Relaxed structures from a DFT study of Pt on Al's site at the 1/2⟨110⟩ edge dislocation in Al (Fm-3m)

They can include metastable forms and reference structures, such as a clean host or a free molecule. Learned potentials proposed many of the starting structures, and made any amorphous part.

The defect in the dipole's cell (Al743Pt), relaxed in PBEsol with the first 502 atoms held:
744
Lattice="44.2214 0 0 0.0733 27.8419 2.4589 0 0 9.8355" pbc="T T T"
Al 5.705 1.381 0.748
Al 17.616 1.38 0.744
Al 8.663 1.494 0.717
Al 11.652 1.538 0.703
Al 14.649 1.497 0.713
Al 35.269 0.74 0.849
Al 29.39 0.795 0.841
Al 38.201 0.826 0.834
Al 26.454 0.918 0.82
Al 41.128 0.952 0.814
Al 23.516 1.069 0.798
Al 44.054 1.094 0.795
Al 2.763 1.239 0.775
Al 20.571 1.227 0.774
Al 29.549 7.71 0.784
Al 26.724 7.805 0.781
Al 23.913 7.932 0.781
Al 43.688 7.966 0.775
Al 2.254 8.104 0.787
Al 21.132 8.079 0.795
Al 18.395 8.247 0.841
Al 4.997 8.258 0.827
Al 32.329 0.727 0.852
Al 7.69 8.405 0.917
Al 15.707 8.394 0.939
Al 10.361 8.413 1.019
Al 13.035 8.398 1.031
Al 7.086 3.719 1.524
Al 16.238 3.718 1.517
Al 10.112 3.793 1.476
Al 13.195 3.79 1.47
Al 33.798 3.027 1.644
Al 27.994 3.139 1.628
Al 30.898 3.052 1.641
Al 36.697 3.073 1.636
Al 39.597 3.172 1.621
Al 25.085 3.265 1.61
Al 42.499 3.298 1.605
Al 1.188 3.435 1.587
Al 22.164 3.411 1.589
Al 4.118 3.578 1.564
Al 19.221 3.568 1.561
Al 25.406 10.202 1.598
Al 22.637 10.352 1.61
Al 3.505 10.539 1.625
Al 19.889 10.521 1.634
Al 22.864 17.443 1.628
Al 20.097 17.596 1.641
Al 6.101 17.719 1.649
Al 17.312 17.719 1.646
Al 8.904 17.8 1.65
Al 11.71 17.828 1.65
Al 14.514 17.8 1.649
Al 6.241 10.697 1.658
Al 17.155 10.689 1.668
Al 8.977 10.79 1.696
Al 11.7 10.8 1.716
Al 14.421 10.78 1.704
Al 11.655 6.036 2.095
Al 8.524 6.027 2.199
Al 14.783 6.018 2.173
Al 5.454 5.922 2.335
Al 17.883 5.912 2.322
Al 32.364 5.342 2.441
Al 29.497 5.393 2.436
Al 35.23 5.352 2.439
Al 38.097 5.42 2.431
Al 26.625 5.492 2.425
Al 40.967 5.527 2.42
Al 23.745 5.62 2.411
Al 43.842 5.652 2.407
Al 2.512 5.784 2.388
Al 20.845 5.761 2.386
Al 24.095 12.63 2.425
Al 21.346 12.799 2.448
Al 24.37 19.717 2.442
Al 1.468 26.739 2.443
Al 22.008 26.727 2.445
Al 4.394 26.88 2.424
Al 19.069 26.879 2.423
Al 7.321 27.003 2.404
Al 16.133 27.007 2.401
Al 4.802 12.976 2.467
Al 18.598 12.964 2.473
Al 7.563 13.094 2.491
Al 10.326 13.146 2.512
Al 13.083 13.143 2.515
Al 15.841 13.085 2.497
Al 21.592 19.866 2.459
Al 4.633 19.992 2.464
Al 18.784 19.995 2.46
Al 7.463 20.091 2.46
Al 10.297 20.148 2.455
Al 13.13 20.15 2.454
Al 15.961 20.096 2.456
Al 27.911 26.417 2.5
Al 24.955 26.569 2.469
Al 42.76 26.595 2.463
Al 22.045 1.147 3.245
Al 1.297 1.166 3.244
Al 4.233 1.311 3.221
Al 19.095 1.305 3.219
Al 7.181 1.444 3.191
Al 16.135 1.446 3.186
Al 10.153 1.526 3.166
Al 13.155 1.528 3.164
Al 28.135 7.753 3.241
Al 25.316 7.866 3.239
Al 0.865 8.034 3.237
Al 22.517 8.003 3.244
Al 33.799 0.723 3.311
Al 30.859 0.752 3.307
Al 36.736 0.776 3.302
Al 27.922 0.852 3.29
Al 39.665 0.886 3.283
Al 24.986 0.992 3.268
Al 42.591 1.023 3.263
Al 3.632 8.179 3.261
Al 19.757 8.16 3.271
Al 6.349 8.34 3.325
Al 17.047 8.333 3.343
Al 22.78 15.08 3.26
Al 20.027 15.244 3.281
Al 6.145 15.385 3.292
Al 17.263 15.379 3.293
Al 8.927 15.467 3.3
Al 11.709 15.494 3.305
Al 14.488 15.464 3.302
Al 26.151 21.96 3.344
Al 23.22 22.108 3.301
Al 3.112 22.243 3.283
Al 20.329 22.245 3.282
Al 5.983 22.359 3.272
Al 8.851 22.444 3.263
Al 14.583 22.448 3.261
Al 17.453 22.364 3.269
Al 11.717 22.477 3.258
Al 9.027 8.428 3.433
Al 11.697 8.394 3.499
Al 14.37 8.41 3.452
Al 11.652 3.796 3.923
Al 2.65 3.506 4.036
Al 20.697 3.488 4.035
Al 17.735 3.647 4
Al 5.596 3.651 4.005
Al 8.59 3.769 3.958
Al 14.726 3.768 3.95
Al 32.348 3.03 4.102
Al 35.247 3.042 4.1
Al 29.447 3.089 4.094
Al 38.147 3.118 4.088
Al 26.541 3.199 4.078
Al 41.047 3.233 4.072
Al 23.627 3.337 4.059
Al 43.952 3.366 4.055
Al 26.798 10.138 4.054
Al 24.019 10.274 4.062
Al 21.261 10.434 4.079
Al 2.13 10.458 4.072
Al 4.874 10.62 4.099
Al 18.521 10.609 4.109
Al 15.787 10.747 4.146
Al 7.609 10.757 4.136
Al 24.239 17.359 4.075
Al 21.483 17.522 4.095
Al 4.702 17.663 4.107
Al 18.706 17.662 4.103
Al 7.502 17.765 4.108
Al 10.307 17.821 4.109
Al 13.113 17.821 4.108
Al 15.914 17.766 4.107
Al 24.828 24.307 4.126
Al 1.567 24.467 4.101
Al 21.895 24.46 4.102
Al 4.472 24.598 4.084
Al 18.979 24.6 4.082
Al 7.372 24.71 4.068
Al 16.072 24.715 4.065
Al 10.271 24.779 4.057
Al 13.17 24.782 4.056
Al 10.341 10.801 4.169
Al 13.059 10.794 4.173
Al 10.096 6.039 4.586
Al 13.213 6.032 4.57
Al 6.968 5.985 4.738
Al 16.353 5.978 4.715
Al 19.376 5.836 4.822
Al 3.973 5.853 4.828
Al 11.724 27.094 4.846
Al 33.797 5.339 4.899
Al 28.062 5.438 4.89
Al 30.931 5.361 4.898
Al 36.663 5.38 4.894
Al 39.532 5.47 4.885
Al 25.187 5.554 4.878
Al 42.403 5.588 4.873
Al 1.063 5.718 4.858
Al 22.299 5.689 4.859
Al 25.473 12.552 4.875
Al 22.72 12.714 4.894
Al 3.424 12.899 4.914
Al 19.973 12.884 4.919
Al 6.181 13.042 4.938
Al 17.221 13.032 4.944
Al 22.986 19.793 4.912
Al 20.191 19.933 4.919
Al 6.047 20.046 4.921
Al 17.374 20.05 4.917
Al 8.88 20.126 4.916
Al 14.546 20.129 4.914
Al 11.713 20.156 4.913
Al 26.432 26.49 4.943
Al 23.481 26.648 4.915
Al 44.226 26.667 4.911
Al 2.931 26.811 4.892
Al 20.538 26.804 4.893
Al 5.857 26.946 4.872
Al 17.601 26.947 4.871
Al 8.787 27.05 4.854
Al 14.664 27.054 4.852
Al 8.945 13.128 4.961
Al 14.462 13.121 4.967
Al 11.705 13.151 4.976
Al 29.393 26.355 4.975
Al 8.663 1.494 5.635
Al 11.652 1.538 5.621
Al 14.649 1.497 5.631
Al 26.454 0.919 5.738
Al 41.128 0.952 5.732
Al 23.516 1.069 5.716
Al 44.054 1.094 5.713
Al 2.763 1.239 5.692
Al 20.571 1.227 5.692
Al 5.705 1.381 5.666
Al 17.616 1.38 5.662
Al 29.549 7.71 5.702
Al 26.724 7.805 5.698
Al 23.913 7.932 5.698
Al 43.688 7.966 5.693
Al 2.254 8.104 5.704
Al 21.132 8.079 5.712
Al 4.997 8.258 5.745
Al 24.154 14.994 5.707
Al 21.405 15.164 5.73
Al 4.758 15.325 5.746
Al 18.647 15.317 5.747
Al 21.772 22.178 5.749
Al 4.548 22.304 5.736
Al 18.89 22.308 5.734
Al 7.418 22.407 5.726
Al 16.018 22.412 5.723
Al 10.284 22.468 5.719
Al 13.15 22.47 5.718
Al 32.329 0.727 5.77
Al 35.269 0.74 5.767
Al 29.39 0.795 5.759
Al 38.201 0.826 5.752
Al 18.395 8.247 5.759
Al 7.69 8.405 5.835
Al 7.536 15.433 5.756
Al 15.876 15.428 5.757
Al 10.318 15.488 5.762
Al 13.099 15.486 5.763
Al 24.678 22.036 5.776
Al 10.361 8.413 5.937
Al 13.035 8.397 5.948
Al 15.707 8.394 5.856
Al 7.086 3.719 6.442
Al 16.238 3.718 6.435
Al 10.112 3.792 6.393
Al 13.195 3.789 6.388
Al 27.994 3.139 6.546
Al 39.597 3.172 6.539
Al 25.085 3.265 6.528
Al 42.499 3.298 6.522
Al 1.188 3.435 6.505
Al 22.164 3.411 6.507
Al 4.118 3.578 6.481
Al 19.221 3.568 6.479
Al 25.406 10.202 6.516
Al 22.637 10.352 6.528
Al 3.505 10.539 6.543
Al 22.864 17.443 6.545
Al 20.435 24.532 6.55
Al 5.922 24.658 6.534
Al 17.525 24.662 6.532
Al 8.822 24.752 6.52
Al 11.72 24.79 6.514
Al 14.621 24.756 6.518
Al 33.798 3.027 6.561
Al 30.898 3.052 6.558
Al 36.697 3.073 6.554
Al 19.889 10.521 6.552
Al 6.241 10.697 6.576
Al 17.155 10.689 6.586
Al 8.977 10.79 6.614
Al 11.7 10.8 6.634
Al 14.421 10.78 6.622
Al 20.097 17.596 6.559
Al 6.101 17.719 6.567
Al 17.312 17.719 6.564
Al 8.904 17.8 6.567
Al 11.71 17.828 6.567
Al 14.514 17.8 6.566
Al 26.307 24.227 6.601
Al 23.359 24.385 6.572
Al 3.02 24.534 6.551
Al 11.655 6.036 7.013
Al 8.525 6.027 7.116
Al 14.782 6.018 7.09
Al 17.883 5.912 7.24
Al 38.097 5.42 7.349
Al 26.625 5.492 7.343
Al 40.967 5.527 7.338
Al 23.745 5.62 7.328
Al 43.842 5.652 7.325
Al 2.512 5.784 7.306
Al 20.845 5.761 7.304
Al 5.454 5.922 7.253
Al 24.095 12.63 7.343
Al 4.394 26.88 7.342
Al 19.069 26.879 7.341
Al 7.321 27.003 7.321
Al 16.133 27.007 7.319
Al 10.255 27.081 7.307
Al 13.195 27.084 7.307
Al 32.364 5.342 7.358
Al 29.497 5.393 7.354
Al 35.23 5.352 7.356
Al 21.346 12.799 7.365
Al 4.802 12.976 7.385
Al 18.598 12.964 7.391
Al 7.563 13.094 7.408
Al 10.326 13.146 7.43
Al 13.083 13.143 7.433
Al 15.841 13.085 7.415
Al 24.37 19.717 7.36
Al 21.592 19.866 7.376
Al 4.633 19.992 7.382
Al 18.784 19.995 7.377
Al 7.463 20.091 7.377
Al 10.297 20.148 7.373
Al 13.13 20.15 7.372
Al 15.961 20.096 7.374
Al 27.911 26.417 7.418
Al 24.955 26.569 7.387
Al 42.76 26.595 7.38
Al 1.468 26.739 7.361
Al 22.008 26.727 7.363
Al 4.233 1.311 8.139
Al 19.095 1.305 8.136
Al 7.181 1.444 8.108
Al 16.135 1.446 8.104
Al 10.153 1.526 8.083
Al 13.154 1.528 8.081
Al 33.799 0.723 8.229
Al 30.859 0.752 8.224
Al 36.736 0.776 8.219
Al 27.922 0.852 8.207
Al 39.665 0.886 8.2
Al 24.986 0.992 8.185
Al 42.591 1.023 8.18
Al 22.045 1.147 8.163
Al 1.297 1.166 8.161
Al 28.135 7.753 8.158
Al 25.316 7.866 8.156
Al 0.865 8.034 8.155
Al 22.518 8.003 8.161
Al 3.632 8.179 8.178
Al 19.757 8.159 8.188
Al 6.349 8.34 8.242
Al 22.78 15.08 8.178
Al 20.027 15.244 8.198
Al 6.145 15.385 8.21
Al 17.263 15.379 8.211
Al 8.927 15.467 8.218
Al 11.709 15.494 8.223
Al 14.488 15.464 8.22
Al 23.22 22.108 8.219
Al 3.112 22.243 8.201
Al 20.329 22.245 8.2
Al 5.983 22.359 8.19
Al 8.851 22.444 8.18
Al 14.583 22.448 8.178
Al 17.453 22.364 8.187
Al 11.717 22.477 8.176
Al 17.047 8.334 8.26
Al 26.151 21.96 8.262
Al 9.026 8.428 8.35
Al 11.697 8.394 8.416
Al 14.37 8.41 8.369
Al 11.652 3.796 8.841
Al 17.735 3.647 8.917
Al 5.597 3.651 8.922
Al 8.59 3.769 8.875
Al 14.726 3.768 8.867
Al 32.348 3.03 9.02
Al 35.247 3.042 9.017
Al 29.447 3.089 9.011
Al 38.147 3.118 9.005
Al 26.541 3.199 8.996
Al 41.047 3.233 8.989
Al 23.627 3.337 8.976
Al 43.952 3.366 8.972
Al 2.649 3.506 8.953
Al 20.697 3.488 8.953
Al 26.798 10.138 8.971
Al 24.019 10.274 8.979
Al 21.261 10.434 8.996
Al 2.13 10.458 8.99
Al 4.874 10.62 9.017
Al 18.522 10.609 9.026
Al 24.239 17.359 8.993
Al 21.483 17.522 9.012
Al 4.702 17.663 9.024
Al 18.706 17.662 9.021
Al 7.502 17.765 9.025
Al 10.307 17.821 9.026
Al 13.113 17.821 9.025
Al 15.914 17.766 9.024
Al 24.828 24.307 9.044
Al 1.567 24.467 9.018
Al 21.895 24.46 9.019
Al 4.472 24.598 9.001
Al 18.979 24.6 8.999
Al 7.372 24.71 8.985
Al 16.072 24.715 8.983
Al 10.271 24.779 8.975
Al 13.17 24.782 8.974
Al 15.787 10.747 9.063
Al 7.609 10.757 9.053
Al 10.341 10.801 9.086
Al 13.059 10.794 9.09
Al 10.095 6.039 9.503
Al 13.213 6.032 9.488
Al 16.352 5.978 9.631
Al 19.376 5.836 9.739
Al 3.973 5.853 9.745
Al 6.968 5.985 9.654
Al 33.797 5.339 9.816
Al 28.062 5.438 9.807
Al 30.931 5.361 9.815
Al 36.663 5.38 9.811
Al 39.532 5.47 9.802
Al 25.187 5.554 9.795
Al 42.403 5.588 9.79
Al 1.063 5.718 9.775
Al 22.299 5.689 9.777
Al 25.473 12.552 9.792
Al 22.72 12.714 9.812
Al 3.424 12.899 9.832
Al 19.973 12.884 9.837
Al 22.986 19.793 9.829
Al 20.191 19.933 9.836
Al 6.047 20.046 9.838
Al 17.374 20.05 9.834
Al 8.88 20.126 9.833
Al 14.546 20.129 9.831
Al 11.713 20.156 9.83
Al 23.481 26.648 9.833
Al 44.226 26.667 9.828
Al 2.931 26.811 9.81
Al 20.538 26.804 9.81
Al 5.857 26.946 9.79
Al 17.601 26.948 9.788
Al 8.787 27.05 9.771
Al 11.724 27.094 9.764
Al 14.664 27.054 9.77
Al 6.181 13.042 9.855
Al 17.221 13.032 9.861
Al 8.945 13.128 9.878
Al 14.462 13.122 9.884
Al 11.705 13.151 9.893
Al 29.393 26.355 9.893
Al 26.432 26.49 9.86
Al 24.154 14.994 10.624
Al 21.405 15.164 10.648
Al 7.418 22.407 10.643
Al 16.018 22.412 10.64
Al 10.284 22.468 10.636
Al 13.15 22.47 10.635
Al 4.758 15.325 10.664
Al 18.647 15.317 10.664
Al 7.536 15.433 10.673
Al 15.876 15.428 10.674
Al 10.318 15.488 10.68
Al 13.099 15.486 10.681
Al 24.677 22.036 10.693
Al 21.772 22.178 10.667
Al 4.548 22.304 10.654
Al 18.89 22.308 10.651
Al 17.525 24.662 11.449
Al 8.822 24.751 11.437
Al 11.72 24.79 11.431
Al 14.621 24.756 11.435
Al 26.307 24.227 11.519
Al 23.359 24.385 11.489
Al 3.02 24.534 11.468
Al 20.435 24.532 11.468
Al 5.922 24.658 11.452
Al 10.255 27.081 12.225
Al 13.195 27.084 12.224
Al 32.381 7.664 0.787
Al 35.216 7.67 0.786
Al 38.046 7.734 0.782
Al 40.874 7.84 0.776
Al 31.088 17.025 1.536
Al 33.837 16.997 1.533
Al 30.993 10.008 1.591
Al 33.801 9.988 1.595
Al 36.603 10.037 1.595
Al 28.194 10.084 1.593
Al 39.402 10.111 1.596
Al 42.197 10.233 1.595
Al 0.751 10.381 1.605
Pt 36.52 16.917 1.591
Al 28.352 17.111 1.569
Al 39.213 17.125 1.589
Al 25.613 17.273 1.603
Al 41.984 17.299 1.622
Al 0.522 17.455 1.639
Al 3.304 17.599 1.646
Al 32.484 19.397 2.189
Al 35.152 19.352 2.206
Al 29.8 19.411 2.289
Al 37.781 19.371 2.314
Al 32.405 12.322 2.396
Al 29.627 12.378 2.4
Al 35.19 12.352 2.4
Al 37.967 12.417 2.409
Al 26.855 12.483 2.41
Al 40.747 12.504 2.417
Al 43.511 12.659 2.429
Al 2.046 12.82 2.445
Al 27.108 19.547 2.391
Al 40.476 19.567 2.413
Al 43.241 19.73 2.459
Al 1.813 19.866 2.466
Al 30.88 26.308 2.529
Al 33.88 26.275 2.533
Al 36.864 26.335 2.517
Al 39.817 26.447 2.487
Al 30.964 7.68 3.245
Al 33.796 7.659 3.246
Al 36.631 7.695 3.241
Al 39.464 7.781 3.238
Al 42.284 7.901 3.234
Al 33.78 14.642 3.201
Al 31.037 14.683 3.195
Al 36.558 14.71 3.201
Al 28.282 14.772 3.212
Al 39.34 14.771 3.242
Al 25.528 14.912 3.235
Al 42.08 14.937 3.254
Al 0.609 15.102 3.268
Al 3.371 15.255 3.282
Al 41.55 21.972 3.322
Al 0.235 22.114 3.297
Al 38.573 21.829 3.385
Al 29.187 21.823 3.455
Al 35.449 21.768 3.533
Al 32.339 21.767 3.578
Al 32.462 17.002 3.979
Al 35.175 17.013 3.964
Al 29.722 17.058 4.012
Al 37.875 17.065 4.004
Al 26.983 17.187 4.045
Al 29.593 10.04 4.052
Al 32.396 9.993 4.052
Al 35.201 9.998 4.051
Al 38.004 10.061 4.051
Al 40.803 10.17 4.055
Al 43.587 10.306 4.059
Al 40.602 17.208 4.056
Al 43.362 17.379 4.093
Al 1.911 17.529 4.101
Al 39.925 24.173 4.142
Al 42.87 24.323 4.118
Al 30.811 24.034 4.209
Al 33.891 24.012 4.228
Al 36.941 24.052 4.189
Al 27.793 24.15 4.161
Al 33.813 19.4 4.643
Al 31.141 19.39 4.688
Al 36.47 19.398 4.744
Al 28.456 19.465 4.804
Al 39.136 19.483 4.83
Al 31.015 12.343 4.858
Al 33.798 12.321 4.862
Al 28.239 12.424 4.863
Al 36.578 12.353 4.868
Al 39.358 12.445 4.877
Al 42.13 12.579 4.883
Al 0.669 12.738 4.895
Al 25.746 19.633 4.881
Al 41.858 19.648 4.897
Al 0.417 19.8 4.924
Al 3.222 19.932 4.924
Al 41.29 26.52 4.932
Al 32.378 26.28 4.992
Al 35.376 26.292 4.987
Al 38.343 26.382 4.96
Al 35.178 14.685 5.637
Al 32.38 7.663 5.705
Al 35.215 7.672 5.703
Al 38.047 7.735 5.699
Al 40.875 7.839 5.694
Al 29.661 14.72 5.662
Al 32.418 14.667 5.653
Al 37.939 14.746 5.661
Al 26.903 14.835 5.681
Al 40.701 14.859 5.706
Al 43.453 15.018 5.721
Al 1.991 15.178 5.733
Al 1.674 22.179 5.749
Al 27.648 21.885 5.846
Al 40.076 21.904 5.804
Al 43.009 22.043 5.766
Al 37.032 21.797 5.92
Al 30.766 21.783 5.987
Al 33.88 21.768 6.041
Al 33.801 17.01 6.449
Al 30.995 10.011 6.511
Al 33.799 9.988 6.513
Al 36.603 10.025 6.513
Al 28.196 10.085 6.512
Al 39.404 10.109 6.514
Al 42.196 10.238 6.515
Al 0.75 10.382 6.524
Al 31.083 17.03 6.456
Al 36.522 17.035 6.467
Al 28.346 17.112 6.487
Al 39.254 17.136 6.515
Al 25.612 17.273 6.521
Al 41.992 17.298 6.54
Al 0.53 17.455 6.556
Al 3.305 17.599 6.564
Al 29.293 24.08 6.642
Al 38.442 24.112 6.623
Al 41.403 24.252 6.586
Al 0.11 24.396 6.566
Al 32.342 24.02 6.685
Al 35.423 24.017 6.673
Al 32.463 19.42 7.119
Al 35.13 19.386 7.145
Al 29.792 19.413 7.208
Al 32.406 12.33 7.316
Al 35.187 12.335 7.324
Al 29.627 12.382 7.318
Al 37.969 12.396 7.332
Al 26.855 12.483 7.327
Al 40.744 12.516 7.336
Al 43.51 12.663 7.347
Al 37.801 19.414 7.257
Al 27.103 19.546 7.31
Al 40.497 19.579 7.337
Al 2.047 12.819 7.362
Al 43.246 19.729 7.375
Al 1.817 19.867 7.385
Al 30.879 26.309 7.444
Al 36.862 26.328 7.434
Al 39.819 26.45 7.404
Al 33.88 26.275 7.45
Al 31.054 14.693 8.118
Al 33.813 14.672 8.12
Al 36.558 14.692 8.101
Al 28.283 14.77 8.128
Al 30.964 7.68 8.162
Al 33.798 7.662 8.164
Al 36.631 7.698 8.16
Al 39.462 7.784 8.155
Al 42.284 7.901 8.152
Al 39.304 14.8 8.163
Al 25.529 14.911 8.154
Al 42.063 14.945 8.176
Al 0.608 15.099 8.185
Al 3.371 15.255 8.201
Al 41.552 21.981 8.237
Al 0.234 22.114 8.216
Al 38.57 21.844 8.311
Al 29.185 21.827 8.37
Al 32.324 21.782 8.504
Al 35.455 21.773 8.46
Al 32.466 17.024 8.918
Al 35.179 17.017 8.95
Al 29.723 17.056 8.926
Al 29.594 10.043 8.97
Al 32.395 9.994 8.97
Al 35.203 10.001 8.972
Al 38.001 10.063 8.973
Al 40.802 10.171 8.972
Al 43.586 10.309 8.977
Al 37.864 17.076 8.99
Al 26.983 17.186 8.964
Al 40.597 17.222 8.995
Al 43.36 17.376 9.006
Al 1.91 17.528 9.021
Al 42.872 24.327 9.035
Al 30.805 24.04 9.125
Al 33.887 24.016 9.147
Al 36.942 24.052 9.11
Al 27.793 24.151 9.08
Al 39.929 24.18 9.064
Al 31.132 19.404 9.611
Al 33.802 19.432 9.566
Al 36.465 19.367 9.66
Al 28.455 19.462 9.722
Al 31.016 12.348 9.774
Al 33.794 12.317 9.775
Al 28.239 12.424 9.781
Al 36.578 12.38 9.79
Al 39.359 12.443 9.791
Al 42.129 12.586 9.799
Al 0.67 12.739 9.813
Al 39.144 19.513 9.757
Al 25.746 19.633 9.8
Al 41.861 19.656 9.819
Al 0.415 19.797 9.841
Al 3.222 19.931 9.843
Al 32.374 26.281 9.911
Al 35.376 26.297 9.906
Al 38.346 26.386 9.878
Al 41.292 26.521 9.85
Al 29.665 14.719 10.575
Al 32.438 14.674 10.572
Al 35.186 14.687 10.582
Al 26.905 14.834 10.6
Al 37.928 14.752 10.605
Al 40.681 14.866 10.625
Al 43.449 15.018 10.634
Al 1.988 15.178 10.653
Al 40.079 21.913 10.727
Al 43.007 22.046 10.683
Al 1.674 22.179 10.666
Al 27.649 21.885 10.763
Al 30.757 21.791 10.909
Al 37.02 21.765 10.852
Al 33.886 21.778 10.968
Al 38.435 24.106 11.541
Al 41.406 24.254 11.508
Al 0.111 24.397 11.486
Al 32.342 24.018 11.604
Al 35.431 24.02 11.589
Al 29.294 24.082 11.562
